Relaxed structures: MoPt on amorphous HfSiO4

The learned potential PET-MAD made the oxide and the electrode by melting and quenching. DFT then relaxed the atoms toward forces of 0.1 eV/Å.

A periodic stack of oxide and electrode (Hf19Mo40O76Pt39Si19), relaxed in r2SCAN:
193
Lattice="10.5 0 0 0 10.5 0 0 0 27.5294" pbc="T T T"
Si 10.171 1.682 0.112
O 7.23 7.058 0.096
O 1.15 1.003 0.401
O 6.706 2.576 0.463
O 5.645 9.221 0.502
O 1.913 8.918 0.602
Si 6.962 8.357 1.047
Hf 5.671 0.933 1.098
Hf 10.281 8.115 1.114
O 8.439 9.073 1.067
O 3.824 6.704 1.197
O 9.277 1.508 1.405
O 0.383 6.246 1.412
O 3.691 0.908 1.657
O 5.765 5.09 1.828
O 3.278 4.143 1.989
O 8.876 4.545 2.108
Si 4.209 5.471 2.137
Hf 1.985 10.307 2.125
Hf 7.059 3.72 2.219
O 6.956 0.318 2.36
O 0.101 9.651 2.443
Si 9.938 5.648 2.597
O 6.636 7.849 2.569
O 5.506 2.386 2.67
O 9.117 7.105 2.784
Hf 8.822 0.194 2.976
Hf 3.61 2.49 2.975
O 2.89 9.062 3.314
O 1.871 1.261 3.606
Si 7.852 7.742 3.649
O 4.003 5.839 3.706
O 0.167 5.358 4
O 7.021 4.092 4.219
O 8.333 9.153 4.172
O 9.19 1.474 4.467
O 7.517 6.67 4.802
Si 2.715 8.691 4.878
O 3.672 2.228 4.974
O 1.429 7.767 5.123
Si 2.445 1.203 5.179
Si 6.923 5.259 5.273
Si 3.975 6.205 5.26
O 3.991 7.814 5.413
O 2.709 10.16 5.635
O 5.382 5.564 5.827
Hf 0.717 6.02 5.803
O 2.745 5.469 6.072
O 1.312 1.735 6.199
Hf 9.839 2.063 6.186
O 10.03 4.239 6.449
O 7.485 4.871 6.758
O 10.006 6.986 6.974
Si 8.861 4.458 7.643
O 8.538 2.778 7.713
Pt 9.499 10.425 7.872
Mo 5.557 5.305 8.001
Mo 3.379 4.67 8.102
Mo 1.641 0.572 8.174
Pt 4.096 1.636 8.525
Mo 5.481 9.898 8.523
Mo 7.135 1.331 8.637
Pt 7.128 7.592 8.702
Mo 9.714 7.836 8.677
Pt 4.384 7.32 8.797
Pt 1.979 8.372 8.87
Pt 1.088 4.935 9.443
Mo 9.702 2.311 9.576
Pt 5.153 3.546 9.839
Pt 8.927 5.34 9.768
Mo 1.712 2.334 9.87
Mo 8.029 10.006 10.018
Mo 0.383 10.128 10.239
Mo 3.146 10.347 10.25
Mo 3.484 5.335 10.584
Pt 6.257 5.901 10.618
Mo 5.735 8.747 10.62
Mo 5.696 1.012 10.725
Mo 0.439 7.239 10.678
Pt 7.466 3.169 11.013
Mo 8.272 7.585 11.261
Pt 3.404 7.75 11.326
Mo 10.01 3.724 11.737
Pt 9.076 1.149 11.847
Pt 3.622 2.24 11.88
Mo 1.302 1.096 12.184
Pt 1.859 4.343 12.298
Mo 7.994 5.339 12.634
Pt 5.259 4.56 12.684
Pt 1.715 9.06 12.696
Mo 9.66 9.221 12.679
Mo 5.596 7.489 12.867
Mo 7.022 9.924 12.935
Mo 4.401 10.199 12.884
Pt 6.04 1.912 13.142
Pt 10.433 6.456 13.178
Pt 3.199 6.222 13.687
Pt 8.489 2.928 13.768
Pt 8.104 7.646 14.096
Pt 0.58 2.693 14.161
Pt 3.256 3.21 14.392
Mo 9.671 0.372 14.485
Mo 2.095 0.408 14.743
Mo 3.47 8.569 14.798
Mo 5.707 6.142 14.914
Mo 0.501 8.632 15.114
Mo 4.551 1.011 15.195
Mo 1.149 5.048 15.178
Pt 5.852 3.548 15.332
Pt 8.189 5.057 15.279
Mo 6.022 9.106 15.281
Pt 7.269 1.036 15.458
Mo 9.477 2.794 16.303
Mo 3.562 5.203 16.258
Pt 8.719 9.264 16.37
Mo 1.772 2.572 16.598
Pt 9.939 6.744 16.578
Pt 7.264 7.102 16.801
Pt 2.027 7.355 16.93
Mo 3.104 9.95 16.902
Pt 0.534 0.13 16.956
Pt 4.668 7.549 17.045
Pt 5.589 0.323 17.473
Mo 4.169 2.955 17.464
Mo 0.964 4.815 17.566
Mo 8.695 0.978 17.711
Mo 6.704 2.905 17.759
Mo 5.91 5.134 17.915
Pt 8.758 4.576 18.009
Pt 2.604 1.373 18.795
Pt 0.081 2.475 18.794
Pt 3.263 5.389 18.798
Pt 5.248 1.865 19.612
O 6.286 6.04 19.691
Pt 8.077 1.894 19.898
O 6.797 8.831 19.926
Si 6.882 7.335 20.526
O 8.447 7.083 20.921
O 2.909 5.899 21.074
Hf 6.879 10.373 21.166
Hf 4.867 5.514 21.381
O 0.391 6.478 21.397
O 10.307 9.068 21.367
O 5.024 0.407 21.493
O 5.743 3.713 21.468
Si 9.767 7.573 21.67
O 5.884 7.168 21.786
Si 1.656 5.757 22.094
O 2.645 10.114 22.284
O 0.722 1.623 22.403
O 7.39 1.654 22.381
O 1.298 4.226 22.404
Si 3.879 0.603 22.616
Hf 9.335 2.387 22.624
Si 6.686 3.167 22.641
O 8.109 3.969 22.741
O 7.515 9.229 22.677
Hf 0.748 10.155 22.718
O 3.405 2.133 22.775
O 4.479 5.457 23.313
O 9.527 7.654 23.367
O 1.898 6.488 23.559
O 9.452 0.561 23.721
Hf 1.865 2.875 23.749
Si 8.04 8.312 23.875
O 5.908 3.013 24.023
O 4.529 0.199 24.081
O 10.144 3.15 24.427
O 7.277 7.016 24.399
O 1.016 9.232 24.509
Hf 3.683 5.625 25.024
O 2.551 4.059 25.143
Hf 0.673 7.164 25.057
Si 8.731 0.326 25.16
O 2.28 1.169 25.195
O 8.294 9.268 25.18
Si 3.827 0.629 25.463
O 7.61 1.367 25.527
O 10.206 5.539 25.622
Si 9.613 4.042 25.711
Hf 6.31 2.853 25.925
O 7.969 4.272 25.88
Hf 6.739 6.1 26.016
O 4.974 7.144 25.958
O 5.298 4.659 26.072
O 2.418 7.056 26.066
O 9.902 0.581 26.338
O 3.395 9.805 26.319
O 4.829 1.454 26.448
Hf 1.304 10.017 26.378
O 0.006 8.338 26.652
O 10.119 3.162 27.004
Hf 3.828 8.013 27.299

A periodic stack of oxide and electrode (Hf19Mo40O76Pt39Si19), relaxed in r2SCAN:
193
Lattice="10.5 0 0 0 10.5 0 0 0 27.3166" pbc="T T T"
Hf 9.891 4.372 0.246
O 2.455 10.08 0.332
O 8.743 0.699 0.502
O 1.333 3.963 0.524
O 1.685 7.227 0.515
O 5.106 0.425 0.584
O 3.768 4.926 0.603
O 3.402 2.262 1.103
O 7.457 8.486 1.065
Si 2.772 3.804 1.2
Hf 5.631 9.048 1.165
Hf 1.104 9.064 1.285
Hf 8.581 6.997 1.615
Si 9.471 1.225 1.838
O 9.675 2.818 1.83
O 6.033 3.344 1.98
O 0.378 0.436 2.111
O 6.986 5.894 2.073
O 9.686 5.266 2.167
Hf 5.06 1.737 2.365
O 4.486 8.261 2.608
O 10.037 8.171 2.658
O 6.245 0.045 2.758
O 2.743 4.005 2.801
Si 6.517 4.602 2.921
O 8.647 0.925 3.198
O 2.267 9.568 3.197
Hf 9.682 3.982 3.742
O 7.74 4.014 3.788
Si 3.518 8.643 3.795
Si 7.453 10.498 3.841
O 5.292 5.019 3.91
O 7.949 8.942 3.994
Hf 1.107 0.494 4.16
O 1.034 2.579 4.195
Si 2.038 3.942 4.233
Si 9.515 8.506 4.19
O 4.797 1.843 4.284
O 0.932 5.107 4.414
O 2.818 7.429 4.628
O 10.253 9.785 4.832
O 4.298 9.53 4.918
O 9.652 7.175 5.076
O 7.135 0.68 5.241
O 3.211 4.035 5.323
Si 4.708 4.724 5.383
O 2.106 0.172 5.782
O 9.513 4.257 5.764
O 4.525 6.173 6.135
Hf 5.783 1.758 6.162
O 5.667 3.752 6.233
Si 3.151 7.032 6.19
Si 3.464 9.961 6.252
Hf 10.455 5.804 6.366
O 1.968 6.178 6.863
O 4.298 0.625 6.985
Pt 8.271 7.432 7.01
O 3.199 8.5 6.994
Mo 9.446 9.858 8.133
Pt 7.122 0.718 8.469
Pt 1.443 0.612 8.591
Pt 9.668 2.006 8.565
Mo 6.881 5.972 8.593
Pt 1.625 3.325 8.68
Pt 4.551 3.845 8.829
Pt 10.226 7.187 8.869
Pt 7.493 3.466 9.005
Mo 4.016 1.012 9.116
Mo 2.133 5.832 9.181
Mo 2.238 8.533 9.298
Mo 7.649 8.366 9.351
Pt 4.632 6.785 9.499
Mo 5.286 9.631 10.019
Mo 10.254 9.779 10.256
Mo 8.354 5.616 10.389
Mo 5.945 1.989 10.466
Mo 0.781 2.005 10.792
Pt 0.307 4.622 10.832
Mo 3.21 2.906 10.936
Mo 8.797 2.328 11.075
Mo 5.761 4.645 11.061
Mo 1.228 7.165 11.127
Mo 2.403 10.443 11.057
Pt 7.64 10.374 11.119
Mo 6.377 7.519 11.555
Pt 9.058 7.936 11.559
Pt 3.72 8.216 11.633
Pt 3.296 5.561 11.689
Mo 4.801 0.486 12.123
Pt 10.112 0.605 12.821
Pt 6.967 2.819 12.868
Mo 7.325 5.503 13.018
Mo 4.391 3.469 13.091
Pt 2.441 1.469 13.214
Mo 9.713 3.236 13.223
Mo 1.707 3.987 13.185
Pt 9.991 5.882 13.192
Mo 7.574 0.261 13.609
Mo 5.071 6.391 13.561
Pt 0.116 8.63 13.552
Pt 5.392 9.072 13.774
Pt 2.661 9.335 13.752
Pt 2.033 6.699 13.857
Pt 7.885 8.14 13.96
Pt 5.532 1.476 14.75
Mo 0.615 1.576 15.22
Pt 6.078 4.271 15.186
Pt 8.305 2.114 15.313
Pt 3.507 5.026 15.34
Pt 8.729 4.812 15.355
Mo 0.814 4.592 15.481
Mo 9.176 10.043 15.461
Mo 3.007 2.52 15.71
Pt 4.094 7.671 15.714
Mo 3.659 0.036 15.85
Mo 9.786 7.356 15.757
Mo 6.792 6.798 15.971
Pt 1.212 9.33 16.006
Mo 6.492 9.504 16.23
Pt 1.787 6.692 16.817
Mo 10.239 2.987 17.13
Mo 5.63 2.337 17.217
Pt 7.753 3.73 17.6
Mo 4.985 4.846 17.594
Mo 8.588 8.518 17.644
Pt 10.341 0.37 17.69
Pt 7.682 0.781 17.728
Mo 2.491 1.201 17.717
Pt 2.138 4.141 17.782
Mo 5.548 7.979 17.831
Pt 9.92 5.77 17.855
Pt 3 8.94 17.978
Pt 5.009 0.081 18.286
Mo 0.4 8.232 18.374
Pt 7.223 6.169 18.452
Mo 4.094 2.996 18.945
O 0.688 8.72 20.357
O 0.283 1.007 20.518
O 4.71 2.896 21.096
O 10.202 3.614 21.076
Si 0.277 10.06 21.221
O 7.79 4.765 21.307
O 10.014 6.314 21.323
Si 0.491 2.293 21.545
O 2.108 2.572 21.529
Si 9.354 4.886 21.696
O 9.372 9.474 21.863
Hf 6.041 4.252 22.04
Si 3.584 2.243 22.111
Hf 0.646 7.62 22.294
O 3.764 0.662 22.359
O 4.83 5.686 22.448
O 2.697 7.935 22.475
O 1.27 9.864 22.502
O 10.421 1.647 22.924
O 1.438 5.882 23.216
O 9.543 4.768 23.332
O 3.89 3.057 23.499
Hf 3.154 9.732 23.531
O 6.987 0.071 23.605
Hf 3.462 6.49 23.599
Hf 8.608 9.386 23.661
O 6.72 3.87 23.8
O 7.414 7.808 23.794
O 1.243 3.446 24.048
Si 0.48 4.834 24.076
O 10.23 8.008 24.11
O 4.696 8.142 24.108
Hf 0.716 1.641 24.745
Si 6.166 7.821 24.825
O 2.082 0.132 24.933
Si 6.293 0.18 25.051
O 9.43 0.19 25.107
O 4.678 0.349 25.052
Si 3.603 3.449 25.071
O 3.403 5.071 25.146
O 2.326 7.426 25.285
O 6.032 6.342 25.508
O 0.282 5.321 25.607
Hf 6.52 4.376 25.665
O 6.537 9.175 25.747
O 2.538 2.45 25.802
O 7.176 1.302 25.879
O 4.956 3.157 25.931
Hf 0.36 7.416 26.015
O 9.903 2.353 26.181
Si 8.759 1.156 26.268
Hf 3.514 0.874 26.735
O 8.035 4.069 26.789
Hf 3.323 6.57 26.908
O 10.384 8.983 27.102
O 9.406 6.449 27.235
O 4.606 7.935 27.212

A periodic stack of oxide and electrode (Hf19Mo40O76Pt39Si19), relaxed in r2SCAN:
193
Lattice="10.5 0 0 0 10.5 0 0 0 27.1542" pbc="T T T"
O 5.244 9.474 0.039
O 2.853 5.301 0.216
Hf 0.642 2.031 0.414
Hf 10.071 6.455 0.683
Si 1.855 9.069 0.763
O 7.732 9.613 0.79
O 9.174 1.919 0.884
O 0.948 7.767 0.965
O 5.037 7.097 1.188
Si 4.773 8.685 1.374
O 1.001 10.341 1.417
O 8.5 7.128 1.451
O 3.202 8.92 1.641
O 6.901 2.7 1.846
Hf 3.912 5.645 1.794
O 0.062 5.034 1.946
O 1.781 2.54 1.963
O 4.213 3.558 2.243
Hf 7.851 8.631 2.598
O 5.63 9.156 2.672
O 3.965 1.074 2.795
Si 5.792 3.419 2.78
Si 3.071 2.399 2.867
O 6.04 5.028 2.963
Si 0.378 10.181 2.994
Hf 8.514 1.817 3.112
O 9.727 9.084 3.06
O 10.321 1.139 3.292
O 2.877 6.303 3.269
O 7.472 0.193 3.382
Si 10.211 5.119 3.517
O 8.608 5.019 3.623
Hf 5.464 0.345 3.921
O 7.212 7.227 3.986
O 1.612 9.874 3.98
O 5.761 2.536 4.113
Si 7.178 5.638 4.115
O 0.39 6.458 4.172
O 0.345 3.85 4.282
O 2.755 2.814 4.411
Si 1.965 6.485 4.613
O 8.348 2.463 4.894
O 4.045 9.914 5.11
Si 1.633 3.668 5.259
Si 2.48 9.45 5.26
O 2.334 7.843 5.411
O 6.785 4.83 5.46
O 2.233 5.175 5.535
O 6.031 0.784 5.82
Hf 6.844 2.888 6.077
O 1.233 2.96 6.624
O 2.209 10.365 6.59
Hf 4.348 0.573 7.005
O 5.119 2.583 7.228
Pt 9.133 10.003 7.728
Pt 7.403 7.696 8.039
Mo 0.963 0.367 8.179
Pt 6.667 0.182 8.354
Pt 8.402 2.23 8.433
Pt 10.049 7.552 8.401
Mo 0.598 3.304 8.481
Pt 4.791 8.727 8.456
Pt 3.294 4.089 8.741
Mo 9.119 4.79 8.712
Pt 2.164 8.43 8.888
Pt 6.418 5.353 9.062
Mo 5.737 2.616 9.171
Pt 3.045 1.552 9.254
Mo 1.371 5.833 9.253
Pt 3.938 6.535 9.61
Mo 6.854 8.895 10.22
Mo 9.356 9.646 10.192
Mo 8.522 6.73 10.418
Mo 4.729 0.064 10.462
Mo 1.452 10.399 10.547
Pt 10.067 1.882 10.571
Mo 7.464 3.575 10.782
Mo 1.89 3.296 10.895
Mo 10.174 4.718 10.948
Mo 7.455 0.906 11.05
Pt 4.803 4.278 11.006
Pt 0.478 7.737 11.05
Pt 6.024 6.718 11.442
Mo 3.403 8.603 11.383
Pt 2.309 5.757 11.741
Mo 5.51 1.913 12.235
Mo 8.38 8.198 12.465
Pt 9.389 0.194 12.726
Pt 5.844 9.19 12.661
Mo 3.318 0.721 12.797
Mo 1.072 1.87 12.873
Pt 1.248 9.478 13.016
Pt 8.594 5.623 13.073
Pt 8.897 2.887 13.18
Pt 3.394 3.572 13.201
Pt 6.319 4.253 13.336
Mo 0.703 4.375 13.512
Pt 0.393 7.006 13.58
Mo 5.415 6.628 13.945
Pt 7.079 0.69 14.013
Pt 3.55 8.805 14.075
Pt 2.87 6.187 14.329
Pt 4.496 1.832 14.907
Mo 9.736 9.219 14.905
Pt 7.188 8.273 14.973
Mo 1.999 0.372 15.251
Mo 9.719 1.353 15.306
Mo 1.887 3.2 15.397
Mo 7.061 2.831 15.567
Mo 4.469 4.433 15.635
Mo 1.513 8.291 15.65
Mo 9.645 3.976 15.704
Mo 7.004 5.584 15.73
Mo 9.453 6.61 15.719
Mo 5.219 9.934 15.666
Mo 4.626 7.414 16.191
Mo 1.499 5.603 16.537
Pt 7.837 10.449 16.657
Pt 0.11 9.873 17.334
Mo 3.032 0.235 17.423
Pt 0.898 1.88 17.407
Mo 8.559 2.431 17.426
Mo 8.43 8.02 17.413
Pt 5.644 1.367 17.495
Mo 6.042 3.966 17.58
Pt 3.424 2.951 17.691
Pt 8.787 5.222 17.956
Pt 3.741 5.572 18.006
Pt 2.774 8.19 17.954
Pt 6.291 6.627 18.098
Mo 0.26 7.252 18.079
Pt 5.517 9.234 18.058
Mo 0.817 4.219 18.287
O 0.791 4.507 20.3
O 0.049 7.874 20.268
Si 0.229 6.156 20.437
O 9.171 5.793 20.816
O 5.633 9.286 20.791
O 8.287 9.155 20.877
O 2.906 10.342 20.951
Si 9.839 8.891 21.341
O 0.279 10.202 21.357
O 1.443 2.092 21.521
O 3.645 7.801 21.508
Si 4.105 9.337 21.457
Si 6.933 8.631 21.594
Si 1.627 0.521 21.73
O 6.365 4.168 21.763
O 1.099 6.255 21.956
O 6.902 7.036 21.982
Hf 1.01 3.938 22.245
O 2.996 4.525 22.223
Hf 8 5.097 22.185
O 9.067 3.228 22.26
O 7.494 1.115 22.838
Hf 4.756 3.825 22.847
O 9.692 8.184 22.799
O 5.043 1.944 23.005
Hf 3.17 6.587 22.993
O 4.331 9.924 22.96
O 6.733 9.101 23.165
Si 8.671 2.052 23.295
O 1.851 0.391 23.449
O 10.028 5.064 23.482
O 9.95 1.118 23.565
O 4.938 5.735 23.571
O 1.873 8.166 23.702
Hf 5.942 0.446 23.828
Hf 0.264 6.952 23.89
O 1.3 2.945 24.13
Hf 6.273 7.256 24.109
O 7.612 5.642 24.197
Si 0.827 1.397 24.329
O 1.946 5.728 24.47
O 4.334 7.888 24.502
Hf 3.101 9.452 24.651
O 8.328 2.732 24.811
O 3.989 3.502 24.897
O 4.214 0.714 25.219
Hf 9.037 4.64 25.317
O 6.981 0.404 25.747
O 6.979 8.206 25.706
Hf 2.219 4.277 25.795
O 9.944 6.468 25.772
O 0.667 0.987 25.859
Si 4.143 2.188 25.919
O 2.225 9.294 26.39
O 0.318 3.833 26.497
Si 6.809 9.513 26.647
O 2.728 2.408 26.695
O 5.493 2.469 26.74
Hf 7.475 2.363 26.912
O 7.94 4.276 26.879

A periodic stack of oxide and electrode (Hf19Mo40O76Pt39Si19), relaxed in r2SCAN:
193
Lattice="10.5 0 0 0 10.5 0 0 0 26.667" pbc="T T T"
O 3.492 3.649 0.105
O 2.754 7.668 0.103
O 8.742 2.593 0.155
O 10.27 0.486 0.365
Si 10.271 2.167 0.373
Hf 4.396 1.863 0.625
O 6.126 2.828 0.574
O 2.904 0.098 0.672
O 1.617 5.319 0.808
Si 7.573 3.213 1.091
O 9.268 8.891 1.071
O 7.816 4.791 1.227
Hf 0.926 7.102 1.169
O 6.544 7.643 1.456
O 0.396 2.71 1.758
Si 10.19 10.037 1.751
O 3.928 5.605 1.921
O 1.139 9.187 1.908
O 5.615 0.644 2.083
Si 2.672 9.883 2.123
Hf 2.398 3.912 2.163
O 3.369 2.298 2.268
O 3.871 8.851 2.289
Hf 7.874 6.405 2.359
O 9.915 6.426 2.449
O 7.81 2.367 2.557
O 9.92 0.497 2.971
Si 6.514 1.442 3.163
O 2 6.717 3.31
Si 3.591 6.15 3.438
Hf 5.484 8.871 3.421
O 2.442 0.235 3.456
O 0.973 4.022 3.702
Hf 9.998 2.442 3.752
O 7.06 5.358 3.791
O 7.468 7.944 3.862
O 7.132 0.16 4.026
O 3.319 4.659 4.075
O 4.69 7.128 4.052
O 5.815 2.429 4.188
Hf 0.359 5.94 4.364
O 9.229 4.408 4.708
O 4.531 9.915 4.79
Si 3.177 0.311 4.918
O 9.898 7.597 4.95
O 0.883 2.037 5.075
Si 7.74 4.979 5.197
Si 8.336 7.856 5.248
O 3.554 1.847 5.367
O 9.089 1.205 5.458
Si 7.734 0.292 5.583
Hf 2.232 3.543 5.626
O 8.021 9.246 6.01
O 2.053 10.261 5.967
Hf 5.461 2.645 6.131
O 6.94 3.975 6.125
O 1.122 5.295 6.105
O 7.926 6.441 6.057
O 6.604 0.988 6.495
O 4.027 4.148 6.559
Hf 0.423 0.789 6.669
Mo 0.507 5.415 8.145
Pt 2.986 7.544 8.077
Pt 0.293 8.225 8.135
Pt 1.552 2.699 8.158
Pt 2.764 10.441 8.21
Mo 3.519 4.977 8.269
Mo 8.794 6.269 8.371
Pt 9.372 0.099 8.713
Mo 9.455 2.959 8.679
Pt 4.228 2.382 8.814
Pt 5.489 6.598 8.754
Pt 6.519 0.861 8.968
Mo 4.841 9.216 9.221
Pt 6.882 3.736 9.332
Pt 7.458 8.637 9.305
Mo 1.036 9.769 10.235
Pt 1.899 4.542 10.281
Mo 1.895 7.305 10.291
Mo 9.479 4.486 10.546
Mo 4.618 4.663 10.541
Mo 9.81 7.409 10.479
Mo 3.19 0.665 10.603
Mo 8.299 1.825 10.645
Mo 7.419 6.094 10.56
Pt 0.601 2.08 10.738
Mo 5.393 7.684 11.13
Mo 5.459 2.275 11.211
Pt 8.981 9.888 11.283
Mo 5.98 10.153 11.341
Mo 3.321 8.959 11.936
Pt 2.887 2.837 12.087
Mo 7.143 4.027 12.155
Pt 3.31 6.137 12.248
Pt 0.615 5.789 12.297
Mo 7.762 8.243 12.742
Mo 1.582 0.236 12.75
Mo 9.414 2.944 12.833
Mo 0.374 8.509 12.808
Pt 5.906 6.082 13.138
Pt 4.428 0.779 13.204
Pt 7.088 1.587 13.346
Mo 8.728 6.058 13.287
Pt 9.406 0.201 13.714
Pt 4.812 3.667 13.801
Pt 5.421 8.751 13.804
Pt 2.12 4.59 14.154
Pt 0.895 2.086 14.449
Pt 2.77 8.441 14.427
Pt 7.38 4.215 14.773
Pt 0.61 6.855 14.88
Mo 10.109 4.304 14.975
Mo 4.047 6.159 15.086
Mo 8.867 8.397 15.173
Pt 2.846 0.513 15.387
Mo 0.615 9.623 15.396
Pt 7.148 10.294 15.362
Mo 8.818 2.044 15.522
Mo 6.635 6.941 15.505
Mo 5.223 1.716 15.836
Mo 3.063 3.212 16.087
Mo 4.779 9.592 16.193
Mo 5.266 4.496 16.446
Mo 8.993 6.004 16.48
Mo 1.182 5.044 16.884
Mo 0.81 1.921 17.059
Pt 2.351 7.447 17.101
Pt 9.251 0.022 17.227
Mo 10.275 7.935 17.344
Pt 7.131 2.894 17.388
Pt 7.421 8.397 17.507
Pt 5.006 7.173 17.572
Mo 6.156 0.504 17.754
Pt 9.546 3.759 17.767
Mo 3.288 1.521 18.026
Pt 7.111 5.532 18.023
Pt 1.397 10.099 17.966
Pt 3.397 5.088 18.091
Pt 3.861 9.4 18.479
Mo 1.654 3.31 18.866
O 9.824 7.95 19.589
O 3.777 2.335 20.036
O 5.963 0.903 20.135
O 7.395 9.277 20.123
Si 8.87 8.9 20.598
O 10.267 5.422 20.835
Si 5.192 2.183 20.856
O 1.114 2.986 20.851
Si 10.265 6.993 20.919
Si 6.268 10.045 21.025
O 6.123 3.449 21.166
O 4.998 9.052 21.235
O 9.669 10.016 21.376
O 8.78 7.523 21.629
O 0.908 7.798 21.677
Hf 2.543 1.835 21.766
O 2.006 0.038 21.98
O 4.566 1.712 22.316
Hf 0.487 4.32 22.338
O 2.42 4.838 22.306
O 6.794 10.478 22.466
O 3.796 7.093 22.59
Si 4.861 8.299 22.682
Hf 0.562 9.487 22.749
Hf 6.337 4 23.085
O 6.309 7.689 23.091
Si 3.38 5.679 23.243
O 9.837 3.043 23.401
O 7.811 5.221 23.401
O 1.742 2.454 23.47
O 0.155 6.061 23.628
Hf 8.076 7.123 23.641
O 4.665 4.845 23.713
O 4.414 9.403 23.792
O 9.464 8.616 23.974
Hf 5.962 0.633 24.191
Si 0.335 2.072 24.221
O 6.553 2.475 24.191
O 10.471 0.474 24.263
O 1.699 8.482 24.327
Si 1.068 6.967 24.626
O 2.523 6.026 24.675
O 7.491 0.035 25.333
O 4.371 0.822 25.486
O 0.607 2.581 25.748
O 7.649 7.751 25.652
Hf 3.471 9.345 25.687
Hf 9.065 9.562 25.673
O 0.202 7.177 25.995
O 5.415 6.293 26.111
O 5.267 8.888 26.234
Si 6.228 7.63 26.513
Hf 3.596 5.641 26.569
